Relaxed point defects in MgZn3O4 (Cm)

Each is one defect in a periodic cell, named by the atoms that it adds and removes. Nearby atoms may have rearranged, and its site needn't be the most stable one. Unless it was free, the lattice is the bulk crystal's, which may come from another functional.

One O vacancy (Mg9O35Zn27, charge +2), relaxed in r2SCAN:
71
Lattice="0 -9.7511 0 9.1153 0 4.9312 0.554 -4.8755 9.8646" pbc="T T T"
O 0.084 -8.13 1.069
O 0.115 -4.875 1.086
O 0.082 -1.619 1.069
Zn 1.842 -4.878 2.037
Zn 1.608 -7.799 2.156
Zn 1.605 -1.958 2.156
O 4.624 -8.119 3.563
O 4.628 -4.874 3.567
O 4.62 -1.637 3.564
O 1.495 -11.374 4.006
O 1.497 -8.132 4.006
O 1.503 -4.876 3.975
Zn 0.468 -9.752 4.504
Zn 6.397 -8.085 4.522
Zn 0.478 -6.471 4.523
Zn 6.374 -4.876 4.492
Zn 0.475 -3.279 4.522
Zn 6.395 -1.673 4.518
Mg 3.226 -11.375 4.948
Mg 3.228 -8.125 4.947
Mg 3.226 -4.876 4.935
Mg 9.071 0.001 4.907
O 3.307 -9.75 6.016
O 3.315 -6.496 6.029
O 3.312 -3.255 6.028
O 6.023 -11.369 6.435
O 6.023 -8.145 6.439
O 6.028 -4.877 6.444
Zn 5.068 -6.521 6.939
Zn 5.062 -3.237 6.941
Zn 5.023 -9.759 6.984
Zn 1.875 -12.967 7.363
Zn 7.744 -11.366 7.39
Zn 1.883 -9.751 7.372
Zn 7.748 -8.129 7.39
Zn 1.877 -6.537 7.362
Zn 7.788 -4.877 7.366
O 1.962 -11.375 8.498
O 7.863 -9.748 8.49
O 1.965 -8.129 8.5
O 7.877 -6.501 8.488
O 1.945 -4.877 8.502
O 7.874 -3.248 8.485
O 4.725 -9.755 8.926
O 4.731 -6.513 8.919
O 4.726 -3.246 8.92
Zn 3.778 -4.882 8.994
Zn 3.708 -11.363 9.392
Zn 3.712 -8.145 9.394
Mg 6.454 -9.752 9.862
Mg 6.466 -6.511 9.856
Mg 6.463 -3.242 9.855
O 6.538 -11.379 10.941
O 6.542 -8.124 10.939
O 6.545 -4.876 10.932
O 9.247 -12.996 11.375
O 3.384 -11.39 11.355
O 9.251 -9.755 11.368
O 3.386 -8.117 11.356
O 9.248 -6.511 11.375
Zn 8.26 -11.369 11.908
Zn 8.262 -8.141 11.906
Zn 8.322 -4.878 11.896
Zn 5.143 -11.358 12.306
Zn 5.148 -8.144 12.302
Zn 5.509 -4.879 12.519
O 7.932 -11.369 13.848
O 7.934 -8.137 13.847
O 7.88 -4.878 13.826
Mg 9.655 -11.355 14.765
Mg 9.656 -8.145 14.765

One Mg vacancy (Mg8O36Zn27, charge -2), relaxed in r2SCAN:
71
Lattice="0 -9.7511 0 9.1153 0 4.9312 0.554 -4.8755 9.8646" pbc="T T T"
O 0.078 -4.872 1.035
O 0.097 -7.957 1.208
O 0.099 -1.784 1.206
Zn 1.797 -8.179 2
Zn 1.794 -4.876 2.008
Zn 1.799 -1.571 2.002
Zn 4.545 -6.503 2.459
O 4.644 -8.094 3.589
O 4.629 -4.87 3.573
O 4.641 -1.648 3.585
O 1.507 -11.361 3.999
O 1.506 -8.14 3.998
O 1.487 -4.875 3.967
Zn 0.482 -6.518 4.446
Zn 0.482 -3.231 4.444
Zn 0.48 -9.751 4.469
Zn 6.442 -8.138 4.526
Zn 6.379 -4.877 4.497
Zn 6.439 -1.615 4.522
Mg 3.23 -8.125 4.922
Mg 3.207 -4.872 4.931
Mg 3.231 -1.618 4.921
O 3.312 -9.747 6.01
O 3.315 -6.507 5.989
O 3.318 -3.235 5.988
O 6.019 -4.879 6.442
O 5.995 -8.115 6.462
O 5.997 -1.638 6.459
Zn 5.044 -9.755 6.982
Zn 5.012 -6.489 7.003
Zn 5.017 -3.266 7
Zn 7.788 -11.342 7.346
Zn 7.788 -8.15 7.347
Zn 1.877 -9.751 7.358
Zn 1.875 -6.479 7.388
Zn 7.802 -4.873 7.356
Zn 1.875 -3.266 7.383
O 2.114 -4.871 8.353
O 1.967 -11.363 8.475
O 7.825 -9.747 8.529
O 1.965 -8.137 8.474
O 7.833 -6.486 8.504
O 7.834 -3.257 8.501
O 4.723 -12.994 8.943
O 4.699 -9.752 8.927
O 4.72 -6.505 8.945
Zn 3.698 -11.39 9.43
Zn 3.698 -8.115 9.423
Zn 3.649 -4.872 9.466
Mg 0.552 -11.407 9.844
Mg 0.553 -8.087 9.845
Mg 6.422 -9.748 9.874
Mg 6.447 -6.49 9.871
Mg 6.449 -3.255 9.87
O 6.563 -4.871 10.93
O 6.524 -11.372 10.952
O 6.526 -8.124 10.951
O 9.255 -6.525 11.33
O 9.254 -3.235 11.329
O 3.369 -11.37 11.373
O 9.237 -9.755 11.358
O 3.369 -8.131 11.369
O 3.456 -4.874 11.426
Zn 8.263 -11.389 11.905
Zn 8.264 -8.123 11.907
Zn 8.324 -4.882 11.94
Zn 5.1 -8.114 12.32
Zn 5.222 -4.868 12.366
O 7.732 -4.876 13.735
O 7.935 -11.359 13.838
O 7.934 -8.144 13.84

One Mg vacancy (Mg8O36Zn27, charge -1, atomic moments summing to 0.9 μB), relaxed in r2SCAN:
71
Lattice="0 -9.7511 0 9.1153 0 4.9312 0.554 -4.8755 9.8646" pbc="T T T"
O 0.082 -4.872 1.051
O 0.104 -7.958 1.213
O 0.1 -1.777 1.21
Zn 1.812 -8.171 2.014
Zn 1.806 -4.875 2.017
Zn 1.81 -1.574 2.014
O 4.641 -8.095 3.585
O 4.626 -4.869 3.567
O 4.635 -1.641 3.579
O 1.499 -11.364 3.99
O 1.499 -8.131 3.989
O 1.488 -4.876 3.97
Zn 0.481 -9.75 4.476
Zn 6.43 -8.136 4.515
Zn 0.484 -6.507 4.462
Zn 6.376 -4.877 4.493
Zn 0.485 -3.24 4.456
Zn 6.42 -1.622 4.515
Mg 3.225 -11.369 4.923
Mg 3.225 -8.124 4.925
Mg 3.211 -4.871 4.929
O 3.311 -9.746 6.009
O 3.307 -6.503 6.002
O 3.313 -3.237 5.996
O 6.019 -4.883 6.439
O 6.005 -8.121 6.455
O 6.004 -1.641 6.455
Zn 5.04 -9.76 6.98
Zn 5.02 -6.497 6.996
Zn 5.022 -3.269 6.996
Zn 7.777 -11.352 7.358
Zn 1.879 -9.748 7.359
Zn 7.778 -8.147 7.359
Zn 1.874 -6.486 7.386
Zn 7.791 -4.873 7.357
Zn 1.878 -3.251 7.377
O 2.11 -4.867 8.363
O 1.97 -11.364 8.477
O 7.831 -9.746 8.517
O 1.966 -8.131 8.477
O 7.841 -6.495 8.494
O 7.84 -3.255 8.495
O 4.72 -13.003 8.94
O 4.702 -9.752 8.924
O 4.717 -6.5 8.94
Zn 3.707 -11.388 9.426
Zn 3.703 -8.121 9.421
Zn 3.668 -4.877 9.46
Mg 6.426 -9.75 9.871
Mg 6.447 -6.493 9.87
Mg 6.449 -3.253 9.868
O 6.526 -11.373 10.948
O 6.526 -8.125 10.948
O 6.564 -4.873 10.933
O 9.255 -6.519 11.343
O 9.254 -3.242 11.338
O 3.439 -14.62 11.415
O 3.362 -11.377 11.371
O 9.239 -9.755 11.359
O 3.359 -8.12 11.368
Zn 8.261 -11.388 11.904
Zn 8.26 -8.128 11.907
Zn 8.316 -4.881 11.94
Zn 5.104 -11.373 12.316
Zn 5.102 -8.113 12.315
Zn 5.214 -4.865 12.359
O 7.933 -11.364 13.84
O 7.933 -8.14 13.842
O 7.755 -4.88 13.754
Mg 9.666 -11.392 14.762
Mg 9.665 -8.098 14.767

One Zn vacancy (Mg9O36Zn26, charge -1, atomic moments summing to 0.9 μB), relaxed in r2SCAN:
71
Lattice="0 -9.7511 0 9.1153 0 4.9312 0.554 -4.8755 9.8646" pbc="T T T"
O 0.082 -4.873 1.088
Zn 1.815 -4.878 2.042
Zn 1.828 -8.104 2.07
Zn 1.828 -1.652 2.067
O 4.631 -4.88 3.547
O 4.693 -7.969 3.676
O 4.69 -1.78 3.674
O 1.492 -8.116 4.007
O 1.491 -4.877 3.988
O 1.495 -1.634 4.005
Zn 0.492 -9.752 4.477
Zn 6.426 -8.175 4.463
Zn 0.468 -6.494 4.497
Zn 6.375 -4.876 4.477
Zn 0.471 -3.257 4.499
Zn 6.425 -1.574 4.46
Mg 3.233 -8.133 4.922
Mg 9.103 -6.488 4.926
Mg 3.222 -4.872 4.928
Mg 9.103 -3.258 4.925
Mg 3.237 -1.619 4.922
O 3.298 -9.75 6.018
O 9.167 -8.052 6.044
O 3.305 -6.501 6.009
O 3.303 -3.248 6.014
O 9.166 -1.695 6.042
O 6.021 -11.364 6.431
O 6.018 -8.129 6.43
O 6.024 -4.873 6.427
Zn 5.036 -9.75 6.964
Zn 5.038 -6.502 6.961
Zn 5.04 -3.239 6.956
Zn 1.882 -9.747 7.376
Zn 7.76 -8.117 7.373
Zn 1.88 -6.502 7.365
Zn 7.774 -4.869 7.393
Zn 1.879 -3.242 7.369
Zn 7.762 -1.622 7.373
O 1.993 -4.874 8.417
O 1.964 -11.366 8.504
O 7.855 -9.744 8.497
O 1.963 -8.127 8.501
O 7.844 -6.502 8.499
O 7.85 -3.237 8.496
O 4.706 -9.749 8.911
O 4.729 -6.504 8.909
O 4.735 -3.234 8.907
Zn 3.714 -11.383 9.425
Zn 3.714 -8.115 9.419
Zn 3.753 -4.865 9.41
Mg 6.437 -9.748 9.847
Mg 6.448 -13.01 9.888
Mg 6.441 -6.485 9.893
Mg 0.806 -4.875 9.998
O 6.534 -11.356 10.935
O 6.531 -8.141 10.936
O 6.69 -4.871 10.864
O 2.866 -4.876 11.104
O 9.25 -12.996 11.374
O 3.37 -11.367 11.371
O 9.251 -9.754 11.359
O 3.371 -8.142 11.367
O 9.246 -6.51 11.375
Zn 8.262 -11.384 11.901
Zn 8.26 -8.132 11.9
Zn 8.229 -4.879 11.971
Zn 5.127 -11.407 12.306
Zn 5.124 -8.098 12.312
O 7.943 -11.362 13.841
O 7.943 -8.138 13.839
O 8.089 -14.62 13.935

One interstitial O atom (Mg9O37Zn27, charge -2), relaxed in r2SCAN:
73
Lattice="0 -9.7511 0 9.1153 0 4.9312 0.554 -4.8755 9.8646" pbc="T T T"
Mg 0.045 -3.246 0.036
Mg 0.037 -0.006 0.033
O 0.109 -1.625 1.123
O 2.788 -9.701 1.552
O 2.79 -3.301 1.551
Zn 1.854 -7.964 2.125
Zn 1.868 -5.048 2.133
Zn 1.848 -1.627 2.082
Zn 4.559 -9.73 2.466
Zn 4.556 -3.264 2.467
Zn 4.709 -6.487 2.63
O 2.944 -6.487 3.285
O 4.617 -1.621 3.551
O 4.882 -8.247 3.651
O 4.887 -4.738 3.661
O 1.476 -11.377 4.011
O 1.298 -8.245 4.056
O 7.551 -6.502 4.086
O 1.289 -4.753 4.064
Zn 0.371 -9.834 4.498
Zn 0.518 -6.501 4.496
Zn 0.369 -3.165 4.504
Zn 6.363 -1.63 4.467
Zn 6.564 -8.129 4.6
Zn 6.57 -4.875 4.604
Mg 3.19 -7.966 4.713
Mg 3.188 -5.021 4.718
Mg 3.213 -11.371 4.927
O 3.291 -9.654 5.89
O 3.294 -3.337 5.891
O 9.135 -8.182 6.057
O 3.308 -6.496 6.069
O 9.15 -4.824 6.058
O 5.935 -11.375 6.399
O 6.05 -8.1 6.505
O 6.055 -4.903 6.509
Zn 4.985 -9.686 6.895
Zn 4.99 -3.316 6.893
Zn 5.016 -6.501 7.005
Zn 1.851 -9.663 7.228
Zn 1.855 -3.328 7.229
Zn 7.703 -1.624 7.315
Zn 7.804 -8.126 7.444
Zn 1.884 -6.495 7.381
Zn 7.814 -4.867 7.443
O 1.903 -11.371 8.156
O 7.753 -9.809 8.5
O 1.965 -8.135 8.495
O 7.836 -6.498 8.549
O 1.963 -4.857 8.497
O 7.753 -3.187 8.501
O 4.71 -9.73 8.858
O 4.713 -3.268 8.855
O 4.662 -6.496 8.967
Zn 3.669 -11.376 9.113
Zn 3.691 -8.154 9.462
Zn 3.689 -4.838 9.464
Mg 6.386 -12.979 9.883
Mg 0.845 -11.38 9.921
Mg 6.387 -9.769 9.882
Mg 6.407 -6.499 9.859
O 2.707 -11.385 10.716
O 6.502 -8.121 10.929
O 6.504 -4.877 10.928
O 6.493 -11.374 11.007
O 9.143 -13.012 11.377
O 9.14 -9.742 11.371
O 9.234 -6.506 11.394
Zn 8.217 -8.106 11.928
Zn 8.224 -4.903 11.922
Zn 8.273 -11.379 12.012
O 8.008 -8.073 13.878
O 8 -4.931 13.873

One interstitial O atom (Mg9O37Zn27, charge -1, atomic moments summing to 0.9 μB), loosely relaxed in r2SCAN:
73
Lattice="0 -9.7511 0 9.1153 0 4.9312 0.554 -4.8755 9.8646" pbc="T T T"
Mg 0.032 -3.24 0.026
Mg 0.027 -0.014 0.021
O 0.106 -1.625 1.116
O 2.794 -9.707 1.552
O 2.792 -3.306 1.553
Zn 1.809 -8.034 2.105
Zn 1.817 -4.99 2.121
Zn 1.838 -1.631 2.074
Zn 4.56 -3.257 2.467
Zn 4.803 -6.497 2.625
O 3.008 -6.483 3.175
O 4.855 -8.22 3.642
O 4.858 -4.773 3.648
O 4.62 -1.622 3.555
O 1.48 -11.374 4.006
O 1.317 -8.209 4.029
O 1.311 -4.786 4.041
Zn 0.393 -9.817 4.495
Zn 0.465 -6.501 4.511
Zn 0.389 -3.175 4.499
Zn 6.366 -1.629 4.479
Zn 6.557 -8.132 4.6
Zn 6.559 -4.872 4.603
Mg 3.181 -8.009 4.735
Mg 3.181 -4.98 4.741
Mg 3.215 -11.371 4.927
O 3.289 -9.668 5.908
O 3.29 -3.322 5.911
O 3.292 -6.497 6.018
O 9.127 -8.185 6.051
O 9.138 -4.82 6.057
O 5.944 -11.376 6.412
O 6.03 -8.1 6.495
O 6.031 -4.901 6.497
Zn 4.991 -9.697 6.908
Zn 4.991 -3.303 6.911
Zn 4.994 -6.501 6.993
Zn 1.864 -9.67 7.26
Zn 1.863 -3.32 7.259
Zn 7.714 -1.622 7.325
Zn 7.779 -8.127 7.435
Zn 1.888 -6.497 7.372
Zn 7.783 -4.865 7.436
O 1.925 -11.371 8.235
O 7.775 -9.798 8.5
O 1.969 -8.129 8.498
O 7.819 -6.497 8.537
O 1.967 -4.865 8.496
O 7.773 -3.196 8.501
O 4.708 -9.738 8.877
O 4.708 -3.26 8.879
O 4.662 -6.498 8.954
Zn 3.685 -11.374 9.157
Zn 3.694 -8.147 9.46
Zn 3.692 -4.85 9.46
Mg 6.404 -12.988 9.877
Mg 0.794 -11.377 9.936
Mg 6.404 -9.759 9.875
Mg 6.401 -6.499 9.863
O 2.693 -11.382 10.775
O 6.505 -8.123 10.937
O 6.508 -4.875 10.935
O 6.527 -11.373 10.99
O 9.171 -13.01 11.374
O 9.175 -9.735 11.37
O 9.233 -6.503 11.397
Zn 8.223 -8.109 11.928
Zn 8.23 -4.894 11.923
Zn 8.305 -11.372 11.997
Zn 5.119 -14.615 12.329
O 8.081 -11.376 13.934
O 7.989 -8.083 13.874
O 7.984 -4.921 13.869

One interstitial Mg atom (Mg10O36Zn27, charge +2), loosely relaxed in r2SCAN:
73
Lattice="0 -9.7511 0 9.1153 0 4.9312 0.554 -4.8755 9.8646" pbc="T T T"
Mg 0.023 -9.701 0.068
Mg 0.027 -3.295 0.068
O 0.098 -1.622 1.104
O 0.16 -8.006 1.197
O 0.166 -4.991 1.194
O 2.679 -6.503 1.555
Zn 2.101 -8.358 1.993
Zn 2.108 -4.646 1.982
Zn 1.817 -1.628 2.047
Mg 0.631 -6.5 2.5
O 4.573 -8.14 3.517
O 4.577 -4.867 3.517
O 4.709 -1.628 3.618
O 1.434 -8 3.881
O 1.435 -4.999 3.878
O 1.507 -1.624 3.976
O 7.406 -9.703 4.075
O 7.41 -3.299 4.074
Zn 0.505 -9.734 4.471
Zn 6.318 -8.117 4.462
Zn 6.323 -4.887 4.459
Zn 0.503 -3.262 4.469
Zn 6.455 -1.628 4.544
Mg 3.182 -8.111 4.902
Zn 0.521 -6.49 4.912
Mg 3.185 -4.881 4.899
Mg 3.242 -1.621 4.924
O 3.282 -9.726 5.983
O 3.213 -6.495 6.01
O 3.286 -3.266 5.981
O 5.971 -8.125 6.41
O 5.977 -4.871 6.406
O 6.017 -11.373 6.466
Zn 4.984 -6.495 6.907
Zn 4.994 -9.771 6.971
Zn 4.998 -3.228 6.97
Zn 7.766 -11.371 7.382
Zn 1.896 -9.733 7.372
Zn 7.645 -8.215 7.365
Zn 7.651 -4.781 7.36
Zn 1.898 -3.262 7.364
Zn 1.938 -6.495 7.535
O 1.976 -11.376 8.467
O 7.869 -9.753 8.503
O 8.026 -6.496 8.457
O 7.869 -3.241 8.499
O 1.996 -8.162 8.571
O 1.992 -4.828 8.572
O 4.729 -12.981 8.93
O 4.729 -9.771 8.93
O 4.816 -6.497 8.855
Zn 3.7 -11.376 9.418
Zn 3.804 -8.1 9.354
Zn 3.799 -4.899 9.358
Mg 6.533 -6.499 9.819
Mg 6.459 -12.996 9.869
Mg 6.458 -9.753 9.87
O 6.522 -11.375 10.948
O 6.611 -8.111 10.924
O 6.61 -4.886 10.925
O 9.271 -9.74 11.343
O 3.517 -7.979 11.312
O 3.513 -5.021 11.315
O 9.27 -3.262 11.341
O 9.236 -6.501 11.644
Zn 8.277 -11.376 11.858
Zn 8.26 -8.189 12.003
Zn 8.26 -4.814 12.005
Zn 5.108 -11.378 12.285
Zn 5.241 -8.067 12.318
Zn 5.24 -4.943 12.319
O 7.893 -11.379 13.807
Mg 9.633 -11.374 14.657

One interstitial Zn atom (Mg9O36Zn28, charge +2), relaxed in r2SCAN:
73
Lattice="0 -9.7511 0 9.1153 0 4.9312 0.554 -4.8755 9.8646" pbc="T T T"
Mg 0.014 -9.722 0.046
Mg 0.016 -3.276 0.046
O 0.09 -1.624 1.1
O 0.123 -8.027 1.158
O 0.124 -4.97 1.158
O 2.725 -6.498 1.517
Zn 2.08 -8.31 2.006
Zn 2.081 -4.686 2.007
Zn 1.813 -1.627 2.047
Zn 0.531 -6.499 2.454
O 4.572 -8.136 3.516
O 4.573 -4.864 3.515
O 4.691 -1.626 3.604
O 1.439 -8.039 3.908
O 1.444 -4.959 3.907
O 1.492 -1.626 3.975
O 7.397 -9.713 4.057
O 7.399 -3.292 4.056
Zn 0.484 -9.751 4.474
Zn 6.319 -8.125 4.453
Zn 6.32 -4.883 4.452
Zn 0.484 -3.252 4.475
Zn 6.437 -1.628 4.53
Mg 3.194 -8.119 4.909
Zn 0.545 -6.493 4.861
Mg 3.197 -4.877 4.91
Mg 3.228 -1.623 4.914
O 3.272 -9.737 5.98
O 3.21 -6.498 6.004
O 3.277 -3.259 5.979
O 5.947 -8.125 6.395
O 5.949 -4.868 6.394
O 6.011 -11.372 6.456
Zn 4.972 -6.496 6.916
Zn 4.981 -9.776 6.962
Zn 4.984 -3.218 6.965
Zn 1.881 -9.734 7.359
Zn 7.61 -8.227 7.357
Zn 7.613 -4.761 7.356
Zn 1.885 -3.264 7.356
Zn 7.758 -1.621 7.373
Zn 1.916 -6.497 7.507
O 1.966 -11.375 8.457
O 7.853 -9.754 8.496
O 1.977 -8.158 8.55
O 7.957 -6.495 8.455
O 7.853 -3.237 8.498
O 1.975 -4.837 8.551
O 4.715 -12.988 8.919
O 4.719 -9.759 8.916
O 4.787 -6.498 8.862
Zn 3.699 -11.371 9.389
Zn 3.771 -8.104 9.358
Zn 3.769 -4.896 9.36
Mg 6.495 -6.499 9.837
Mg 6.44 -12.996 9.864
Mg 6.442 -9.754 9.864
O 6.515 -11.375 10.936
O 6.586 -8.117 10.923
O 6.585 -4.882 10.924
O 9.253 -9.741 11.342
O 3.477 -8.006 11.315
O 3.475 -4.994 11.319
O 9.253 -3.26 11.344
O 9.223 -6.5 11.593
Zn 8.263 -11.375 11.853
Zn 8.248 -8.178 11.984
Zn 8.247 -4.824 11.986
Zn 5.118 -11.376 12.287
Zn 5.21 -8.069 12.31
Zn 5.211 -4.932 12.313
O 7.877 -11.379 13.798
Mg 9.617 -11.374 14.637

O in place of one Mg atom (Mg8O37Zn27, charge +2), loosely relaxed in r2SCAN:
72
Lattice="0 -9.7511 0 9.1153 0 4.9312 0.554 -4.8755 9.8646" pbc="T T T"
O 0.088 -4.888 1.079
O 0.082 -1.729 1.185
O 2.779 -6.532 1.518
O 2.788 -3.231 1.523
Zn 1.806 -8.178 2.013
Zn 1.816 -4.878 2.043
Zn 1.809 -1.582 2.016
O 4.682 -8.128 3.584
O 4.634 -4.871 3.561
O 4.698 -1.605 3.584
O 1.508 -8.144 3.956
O 1.49 -4.878 3.989
O 1.512 -1.609 3.963
Zn 0.509 -6.526 4.436
Zn 0.511 -3.228 4.428
Zn 0.493 -9.751 4.491
Zn 6.376 -4.875 4.488
Zn 6.314 -7.917 4.59
Zn 6.329 -1.805 4.592
Mg 3.233 -11.364 4.919
Mg 3.223 -8.13 4.926
Mg 3.22 -4.875 4.931
O 3.31 -9.749 6.005
O 3.314 -6.503 6.018
O 3.324 -3.241 6.006
O 9.176 -8.061 6.079
O 6.032 -4.88 6.429
O 6.023 -11.371 6.475
O 6.022 -8.129 6.47
Zn 5.002 -9.749 7.008
Zn 5.025 -6.477 7.015
Zn 5.033 -3.275 7.005
Zn 1.899 -12.948 7.344
Zn 7.78 -11.365 7.415
Zn 1.894 -9.752 7.366
Zn 7.772 -8.156 7.419
Zn 1.889 -6.554 7.363
Zn 7.788 -4.889 7.37
O 1.972 -4.873 8.397
O 1.978 -11.373 8.486
O 7.845 -9.758 8.53
O 1.972 -8.133 8.495
O 7.844 -6.51 8.503
O 7.844 -3.263 8.504
O 4.705 -9.757 8.942
O 4.679 -6.479 8.943
O 4.679 -3.285 8.935
Zn 3.713 -11.383 9.435
Zn 3.709 -8.136 9.44
Zn 3.635 -4.88 9.443
Mg 0.575 -11.366 9.827
Mg 0.577 -8.143 9.847
Mg 6.42 -13.005 9.86
Mg 6.429 -9.752 9.882
Mg 6.421 -6.503 9.865
O 6.511 -11.389 10.949
O 6.517 -8.118 10.954
O 6.578 -4.875 10.975
O 9.27 -12.966 11.335
O 9.267 -6.532 11.345
O 9.254 -9.745 11.365
O 3.409 -4.882 11.391
Zn 8.379 -4.87 11.658
Zn 8.25 -11.355 11.864
Zn 8.25 -8.137 11.884
Zn 5.097 -11.369 12.303
Zn 5.101 -8.118 12.305
Zn 5.16 -4.865 12.325
O 7.965 -11.364 13.826
O 7.964 -8.128 13.842
O 8.285 -14.587 13.986
O 9.432 -14.564 14.582

O in place of one Mg atom (Mg8O37Zn27, charge -2), relaxed in r2SCAN:
72
Lattice="0 -9.7511 0 9.1153 0 4.9312 0.554 -4.8755 9.8646" pbc="T T T"
O 0.072 -4.824 1.037
O 0.137 -7.926 1.212
O 0.159 -1.888 1.461
Zn 1.838 -8.16 2.006
Zn 1.793 -4.849 2.003
Zn 1.999 -1.535 2.085
Zn 4.597 -3.233 2.492
O 4.603 -8.025 3.603
O 4.609 -4.879 3.579
O 4.66 -1.673 3.624
O 1.525 -11.359 4.01
O 1.498 -8.137 3.998
O 1.487 -4.876 3.964
Zn 0.491 -9.747 4.476
Zn 6.409 -8.082 4.536
Zn 0.486 -6.516 4.454
Zn 6.349 -4.903 4.504
Zn 0.508 -3.234 4.46
Zn 6.599 -1.591 4.568
Mg 3.261 -11.36 4.941
Mg 3.211 -8.107 4.931
Mg 3.199 -4.875 4.941
O 8.684 -1.219 5.141
O 3.315 -9.73 6.018
O 3.299 -6.503 6.011
O 3.309 -3.232 5.985
O 5.997 -11.386 6.485
O 6.019 -8.105 6.469
O 6.015 -4.883 6.454
Zn 5.046 -9.733 6.975
Zn 4.997 -6.491 7.008
Zn 4.999 -3.271 6.985
Zn 7.821 -8.141 7.333
Zn 1.886 -12.983 7.396
Zn 1.877 -9.719 7.361
Zn 1.875 -6.445 7.445
Zn 7.798 -4.889 7.359
Zn 7.681 -11.363 7.487
O 2.2 -4.824 8.346
O 1.967 -11.329 8.473
O 7.832 -9.728 8.539
O 1.976 -8.126 8.495
O 7.847 -6.495 8.502
O 7.85 -3.28 8.528
O 4.736 -12.96 8.929
O 4.714 -9.735 8.922
O 4.716 -6.509 8.944
Zn 3.702 -11.367 9.407
Zn 3.707 -8.114 9.439
Zn 3.704 -4.85 9.497
Mg 6.442 -6.499 9.849
Mg 6.439 -12.998 9.872
Mg 0.571 -11.371 9.856
Mg 6.422 -9.734 9.884
O 6.534 -11.362 10.95
O 6.53 -8.116 10.944
O 6.564 -4.877 10.859
O 9.273 -12.966 11.333
O 3.362 -11.335 11.346
O 9.274 -6.514 11.347
O 9.244 -9.754 11.353
O 3.396 -8.115 11.388
O 3.539 -14.583 11.457
Zn 8.264 -11.382 11.917
Zn 8.266 -8.117 11.893
Zn 8.329 -4.864 11.859
Zn 5.084 -11.359 12.302
Zn 5.406 -14.611 12.469
O 7.413 -14.562 13.51
O 7.898 -8.218 13.798
O 7.955 -11.358 13.851
Mg 9.629 -8.055 14.736

O in place of one Mg atom (Mg8O37Zn27, charge -4), relaxed in r2SCAN:
72
Lattice="0 -9.7511 0 9.1153 0 4.9312 0.554 -4.8755 9.8646" pbc="T T T"
O 0.105 -4.873 0.956
O 2.746 -6.562 1.528
O 2.744 -3.185 1.529
Zn 1.809 -4.873 1.952
Zn 1.593 -8.301 2.077
Zn 1.584 -1.449 2.078
Zn 4.482 -6.555 2.425
Zn 4.476 -3.19 2.432
O 0.26 -9.754 2.835
O 4.755 -8.126 3.509
O 4.586 -4.875 3.509
O 4.757 -1.625 3.519
O 1.462 -4.88 3.914
O 1.802 -7.993 4.13
O 1.798 -1.767 4.132
Zn 0.534 -6.573 4.381
Zn 0.533 -3.189 4.381
Zn 6.562 -8.143 4.453
Zn 6.322 -4.874 4.451
Zn 6.565 -1.607 4.462
Zn 0.902 -9.754 4.58
Mg 3.172 -4.874 4.872
Mg 3.522 -8.091 5.013
Mg 3.517 -1.657 5.014
O 3.436 -9.75 6.046
O 9.135 -7.811 6.003
O 3.373 -6.429 6.01
O 3.376 -3.319 6.009
O 9.126 -1.93 5.997
O 5.894 -8.047 6.268
O 5.897 -1.698 6.28
O 6.112 -4.878 6.411
Zn 5.084 -6.457 6.995
Zn 5.085 -3.299 6.991
Zn 5.19 -9.743 7.124
Zn 7.854 -11.183 7.308
Zn 1.992 -9.75 7.338
Zn 7.864 -8.317 7.31
Zn 1.861 -6.454 7.303
Zn 7.891 -4.873 7.34
Zn 1.865 -3.292 7.298
O 6.882 -9.745 8.208
O 2.088 -4.872 8.321
O 1.922 -11.397 8.379
O 1.921 -8.104 8.378
O 7.874 -6.526 8.46
O 7.873 -3.22 8.459
O 4.721 -6.507 8.921
O 4.722 -3.251 8.919
O 4.348 -9.754 9.036
Zn 3.621 -4.881 9.441
Zn 3.576 -11.491 9.455
Zn 3.573 -8.02 9.458
Mg 6.467 -6.516 9.805
Mg 6.467 -3.234 9.805
Mg 6.114 -9.749 9.903
O 6.559 -4.875 10.843
O 6.484 -11.367 10.915
O 6.477 -8.132 10.919
O 9.303 -9.75 11.316
O 9.231 -6.524 11.269
O 9.232 -3.228 11.269
O 3.441 -4.879 11.366
Zn 8.256 -11.357 11.793
Zn 8.253 -8.144 11.79
Zn 8.305 -4.877 11.84
Zn 5.18 -4.882 12.282
O 7.911 -11.3 13.711
O 7.912 -8.198 13.711
O 7.857 -4.875 13.667
Mg 9.623 -11.332 14.645
Mg 9.624 -8.166 14.645
